Relaxed structures: amorphous Fe61B33Nb6

A learned potential made each cell by melting and quenching, and DFT then relaxed it at 0 K.

A cell of the glass, with its volume free (B32Fe60Nb6), relaxed in r2SCAN:
98
Lattice="9.9301 0 0 0 9.9301 0 0 0 9.9301" pbc="T T T"
Fe 8.56 4.911 0.001
B 6.115 7.789 0.02
Nb 0.147 2.527 0.052
Fe 4.686 9.386 0.061
Fe 2.814 2.816 0.244
Nb 9.882 9.141 0.572
Fe 5.972 5.377 0.682
Fe 1.053 4.983 0.797
Nb 7.213 2.769 0.858
B 4.647 3.69 1.049
Fe 7.915 7.087 0.998
B 3.333 0.837 1.068
Fe 5.159 1.646 1.074
B 2.875 6.651 1.147
Fe 2.601 8.761 1.174
Fe 6.946 9.572 1.484
Fe 4.903 7.332 1.621
B 9.095 3.87 1.679
B 7.544 4.83 1.975
Fe 0.931 7.075 2.012
Fe 1.536 1.144 2.074
Fe 3.252 4.888 2.157
Fe 8.943 1.112 2.259
Fe 3.615 2.451 2.584
Fe 0.922 3.488 2.717
Fe 5.749 4.017 2.714
Fe 4.453 9.797 2.712
Fe 9.232 5.632 2.75
B 1.147 9.03 2.752
Fe 6.88 6.683 3.017
Fe 8.925 8.315 3.078
Fe 3.123 7.569 3.194
Fe 6.216 1.577 3.374
Fe 8.116 3.173 3.443
B 5.256 7.978 3.562
B 6.119 9.47 3.949
B 2.121 2.325 3.986
B 2.884 3.92 3.982
B 0.224 9.853 4.035
Fe 2.503 0.316 4.116
Fe 1.651 5.627 4.073
Nb 4.64 5.684 4.288
Fe 8.021 0.396 4.449
B 9.716 6.671 4.457
Fe 0.09 1.974 4.604
B 6.147 3.46 4.584
Fe 1.34 8.068 4.606
Fe 7.215 5.128 4.731
Fe 4.357 2.585 4.916
B 1.348 3.696 4.892
Fe 9.462 4.571 4.981
Fe 6.707 7.899 5.161
B 2.854 6.82 5.318
Fe 4.108 8.618 5.266
Fe 9.097 8.391 5.484
Fe 7.586 2.586 5.736
B 8.408 6.447 5.688
Fe 5.609 0.576 5.873
B 3.553 0.727 5.895
Fe 2.947 4.641 6.044
Fe 2.112 2.199 6.069
Nb 1.152 9.919 6.437
B 9.103 1.465 6.459
B 6.748 6.243 6.47
Fe 5.881 4.214 6.734
Nb 0.668 6.415 6.737
Fe 4.646 6.408 6.702
Fe 7.772 9.888 6.881
Fe 0.181 3.229 6.965
Fe 2.738 7.85 7.124
B 6.061 2.192 7.153
B 8.033 7.448 7.182
Fe 8.313 4.95 7.289
Fe 3.921 2.311 7.433
Fe 5.841 8.348 7.538
B 9.35 8.562 7.626
Fe 3.902 9.81 7.733
B 4.1 4.539 7.779
B 2.984 5.902 7.864
B 1.594 2.068 8.119
Fe 7.883 2.562 8.169
Fe 9.668 0.664 8.316
Fe 2.001 4.119 8.271
B 0.978 8.457 8.325
B 0.146 4.834 8.601
Fe 6.764 6.357 8.587
Fe 6.239 0.869 8.793
B 6.98 4.324 8.876
Fe 5.269 3.283 9.009
Fe 9.33 6.893 9.006
B 2.637 8.637 8.994
Fe 7.691 8.844 9.075
Fe 4.202 7.239 9.168
B 4.122 1.353 9.291
Fe 1.754 6.78 9.312
Fe 2.093 0.572 9.356
Fe 3.649 5.081 9.768
B 8.261 0.902 9.892

A cell of the glass, with its volume free (B34Fe62Nb6), relaxed in r2SCAN:
102
Lattice="10.0555 0 0 0 10.0555 0 0 0 10.0555" pbc="T T T"
Fe 3.622 4.581 0.085
Fe 1.101 7.56 0.116
Fe 5.981 1.604 0.172
Fe 3.418 2.14 0.395
B 9.503 1.528 0.497
Fe 9.447 3.717 0.588
Fe 7.911 0.149 0.742
B 7.934 2.244 0.884
B 5.116 3.487 0.908
B 1.699 3.975 0.913
B 0.459 5.484 1.136
Fe 8.811 7.896 1.08
Fe 4.336 10.009 1.301
Nb 5.392 5.897 1.395
Fe 0.245 9.866 1.388
B 2.225 0.349 1.58
Fe 8.35 5.617 1.59
Fe 2.434 5.971 1.612
Fe 1.308 2.107 1.667
B 4.444 8.005 1.824
B 4.909 2.041 1.994
Fe 2.254 8.528 2.327
Fe 6.545 8.23 2.492
Fe 9.213 1.902 2.585
Nb 6.768 3.45 2.63
Fe 6.517 0.745 2.661
Nb 3.525 3.809 2.833
Fe 0.58 6.578 2.937
B 10 8.537 2.866
Fe 3.288 1.106 3.007
Fe 0.518 4.118 2.954
B 7.023 6.03 3.08
Fe 3.642 6.858 3.488
Fe 1.005 0.301 3.564
B 8.613 5.12 3.621
B 1.715 2.407 3.66
Fe 8.548 7.162 3.741
Fe 4.539 9.186 3.697
B 4.918 2.125 3.755
B 2.089 5.444 3.801
B 7.933 1.668 4.007
Fe 5.401 5.422 4.083
Fe 8.537 9.732 4.112
B 6.438 9.497 4.345
Fe 8.36 3.427 4.704
Fe 6.417 7.457 4.803
Fe 0.253 8.146 4.916
B 6.513 4.029 5.04
B 3.564 5.277 4.995
Fe 2.607 8.928 5.008
Fe 6.27 1.433 5.118
Fe 0.286 2.145 5.101
Fe 2.061 3.89 5.214
Fe 10.043 5.108 5.286
Nb 3.072 1.365 5.403
B 0.526 0.061 5.531
Fe 1.901 6.547 5.545
Fe 4.563 3.343 5.6
B 8.373 7.725 5.743
Fe 7.838 5.633 5.932
B 7.281 9.311 5.921
Fe 4.203 7.188 5.952
Fe 5.185 9.356 6.092
Fe 8.433 1.286 6.169
B 9.138 3.273 6.541
Fe 5.524 5.322 6.461
B 1.274 8.692 6.636
Fe 9.143 9.287 6.881
Fe 7.071 3.392 6.954
B 1.157 5.338 7.08
Fe 1.006 3.274 7.223
Fe 3.228 4.843 7.233
Fe 0.951 0.777 7.38
Fe 5.169 1.386 7.358
Fe 6.798 7.618 7.352
Fe 3.139 9.504 7.499
Nb 9.742 7.054 7.701
Fe 2.481 7.119 7.832
Fe 3.044 1.899 7.936
B 4.597 7.973 7.863
Fe 7.169 0.134 8.017
B 6.892 5.205 7.994
Fe 9.042 4.577 8.152
B 5.163 9.554 8.158
B 1.243 8.794 8.347
B 6.681 2.192 8.444
Fe 5.018 3.575 8.498
Fe 8.721 2.088 8.585
Fe 5.012 6.151 8.684
B 2.588 3.57 8.831
B 8.144 8.463 8.981
Fe 1.281 5.14 9.18
Fe 9.698 9.76 9.222
B 4.163 0.427 9.255
Fe 0.991 2.357 9.394
Fe 7.541 6.429 9.455
B 2.935 6.314 9.626
Fe 2.106 0.101 9.685
Fe 7.027 3.93 9.817
B 9.496 5.911 9.847
Fe 3.5 8.201 9.874
Nb 6.036 8.548 10.016

A cell of the glass, with its volume free (B32Fe60Nb6), relaxed in r2SCAN:
98
Lattice="9.9381 0 0 0 9.9381 0 0 0 9.9381" pbc="T T T"
Fe 9.723 3.538 0.042
Fe 1.19 9.207 0.008
Fe 1.757 1.775 0.096
Fe 0.83 5.508 0.215
Fe 5.104 7.614 0.34
Nb 9.056 1.168 0.495
Fe 4.418 1.694 0.528
Fe 7.087 3.627 0.524
B 1.546 7.338 0.638
B 3.082 8.297 0.612
B 2.826 0.118 0.924
Fe 3.175 6.206 1.224
Fe 9.37 7.447 1.233
Fe 7.249 9.133 1.152
B 8.649 5.034 1.279
Fe 7.056 6.367 1.259
Fe 2.065 3.951 1.584
B 1.23 0.496 1.668
B 6.096 0.887 1.675
Fe 4.574 9.477 1.689
B 3.996 3.241 1.762
B 8.739 3.279 1.882
Fe 5.092 5.001 1.953
B 1.225 6.317 2.072
B 6.042 7.959 2.366
Fe 1.939 8.43 2.424
Fe 2.937 1.535 2.502
Fe 0.478 2.224 2.512
Fe 7.754 1.557 2.625
Fe 9.583 9.514 2.684
B 8.381 6.131 2.8
Fe 5.502 2.452 2.888
Fe 9.937 4.743 2.991
Fe 4.277 7.313 3.01
Fe 7.281 4.293 3.061
B 6.473 6.379 3.237
B 1.381 0.456 3.436
Fe 7.816 8.033 3.402
B 1.625 3.503 3.528
Fe 2.474 5.586 3.566
Fe 5.982 9.857 3.571
B 8.76 3.002 3.66
Fe 3.624 3.464 3.816
Fe 0.258 7.085 3.925
B 7.954 0.087 4.036
Fe 3.507 9.581 4.07
B 2.552 7.621 4.321
Fe 5.316 5.077 4.396
Fe 9.499 1.292 4.6
B 4.373 1.453 4.675
Fe 1.984 1.836 4.822
B 9.157 8.992 4.828
Fe 7.926 5.994 4.856
B 3.832 6.566 4.921
Fe 5.715 7.668 4.896
Fe 1.329 9.069 5.003
Nb 6.757 2.093 5.211
Fe 1.482 4.132 5.406
B 3.397 4.91 5.424
Fe 8.936 3.797 5.538
B 5.082 9.83 5.5
B 9.933 5.588 5.646
Fe 1.939 6.487 5.972
Fe 7.373 9.398 6.035
Fe 4.36 3.111 6.081
Fe 3.609 8.252 6.296
B 8.726 2.039 6.424
Fe 6.607 4.59 6.35
Fe 3.087 0.629 6.477
Fe 9.908 0.2 6.584
Fe 4.653 5.985 6.704
Nb 9.447 7.521 6.67
B 5.574 8.703 6.805
B 8.484 5.412 6.889
Fe 5.401 0.93 7.328
Fe 6.984 7.066 7.306
Nb 0.78 2.527 7.442
Fe 2.937 4.48 7.486
Fe 1.524 8.681 7.607
Fe 0.533 5.115 7.748
Fe 8.077 0.934 7.928
Fe 8.101 3.54 8.039
B 4.913 7.641 8.032
B 1.945 0.634 8.26
Fe 3.322 2.247 8.275
Fe 5.621 3.111 8.251
B 0.245 0.485 8.597
Nb 2.84 6.819 8.641
Fe 6.355 9.094 8.674
Fe 8.836 8.743 8.872
Fe 3.75 9.566 8.899
Nb 5.694 5.509 9.035
B 0.461 7.247 9.026
Fe 8.511 5.903 9.077
B 1.754 3.775 9.214
B 7.269 7.521 9.567
Fe 6.57 1.288 9.674
Fe 3.737 4.105 9.858

A cell of the glass, with its volume free (B34Fe62Nb6), relaxed in r2SCAN:
102
Lattice="10.0663 0 0 0 10.0663 0 0 0 10.0663" pbc="T T T"
Fe 9.077 3.531 0.226
B 1.989 8.529 0.245
Fe 8.856 9.354 0.188
B 3.206 7.317 0.416
Fe 7.495 7.293 0.361
B 5.605 0.059 0.51
Fe 4.297 1.881 0.735
Fe 2.929 5.155 0.839
B 0.339 8.016 0.76
B 2.105 1.465 1.009
B 7.58 5.206 0.951
Fe 5.687 4.105 1.45
Fe 1.431 3.408 1.49
Fe 4.905 6.639 1.53
Nb 9.726 5.794 1.605
Nb 3.797 9.194 1.678
Fe 1.027 9.833 1.651
Fe 6.883 9.011 1.751
Fe 8.773 1.103 1.914
B 3.655 3.388 1.902
Fe 1.812 7.378 2.046
B 9.567 3.095 2.17
Fe 5.678 0.848 2.521
B 4.175 4.906 2.555
Fe 7.073 6.473 2.632
Fe 9.297 8.288 2.648
Fe 3.2 1.474 2.754
B 1.679 5.542 2.837
Fe 7.713 4.104 2.92
Fe 0.979 1.784 3.184
B 9.912 0.031 3.479
B 6.912 2.052 3.501
Fe 5.013 2.991 3.621
Fe 2.658 3.907 3.621
Fe 0.245 4.318 3.605
Fe 3.393 6.628 3.613
Fe 5.402 8.187 3.602
Fe 7.814 0.125 3.804
B 4.167 10.009 3.842
B 7.552 8.107 3.861
Fe 5.458 5.332 4.014
Fe 8.886 2.301 4.051
Fe 8.849 6.275 4.176
Nb 1.914 9.13 4.208
Fe 1.026 6.621 4.637
B 7.26 5.167 4.849
Fe 5.743 0.885 5.034
B 8.779 4.203 4.956
B 6.78 9.098 5.165
Nb 3.007 1.598 5.275
Fe 6.886 3.185 5.302
Fe 10.062 0.841 5.382
B 4.656 6.64 5.369
Fe 1.026 3.156 5.466
Fe 3.564 4.595 5.647
Fe 6.677 7.064 5.631
Fe 4.458 8.834 5.609
Nb 9.058 8.457 5.706
B 0.108 4.992 5.752
B 7.816 0.538 5.884
Fe 2.787 6.893 6.193
Fe 8.878 2.579 6.496
B 1.706 4.922 6.468
Fe 5.786 4.93 6.533
Fe 8.412 5.517 6.544
B 1.238 8.201 6.451
B 4.562 0.59 6.794
B 0.555 9.718 6.83
Fe 4.704 2.813 6.873
Fe 2.579 9.708 6.988
B 2.446 3.206 7.095
Fe 6.411 9.307 7.155
Fe 6.699 1.602 7.4
Fe 0.513 6.471 7.424
Fe 5.004 6.991 7.48
Fe 0.961 1.574 7.589
B 3.147 1.572 7.653
B 4.414 9.019 7.718
B 6.955 6.128 7.771
Fe 8.721 0.279 7.876
Fe 7.477 3.796 8.048
Fe 0.424 3.983 8
Fe 8.025 7.845 8.129
Fe 3.14 4.994 8.181
Fe 2.848 7.822 8.407
B 9.023 2.315 8.529
Fe 0.612 8.883 8.7
Fe 4.769 0.708 8.814
Fe 5.166 3.355 9.124
Fe 8.671 5.558 9.09
Fe 2.517 2.85 9.322
Fe 2.486 0.333 9.414
Fe 5.99 5.618 9.44
B 4.128 6.401 9.402
B 6.92 9.452 9.382
B 9.487 7.339 9.525
Fe 5.239 8.262 9.529
Fe 1.312 6.512 9.671
B 1.026 4.507 9.913
Fe 0.203 1.425 9.996
Nb 7.221 1.61 10.01
B 7.057 3.924 10.025
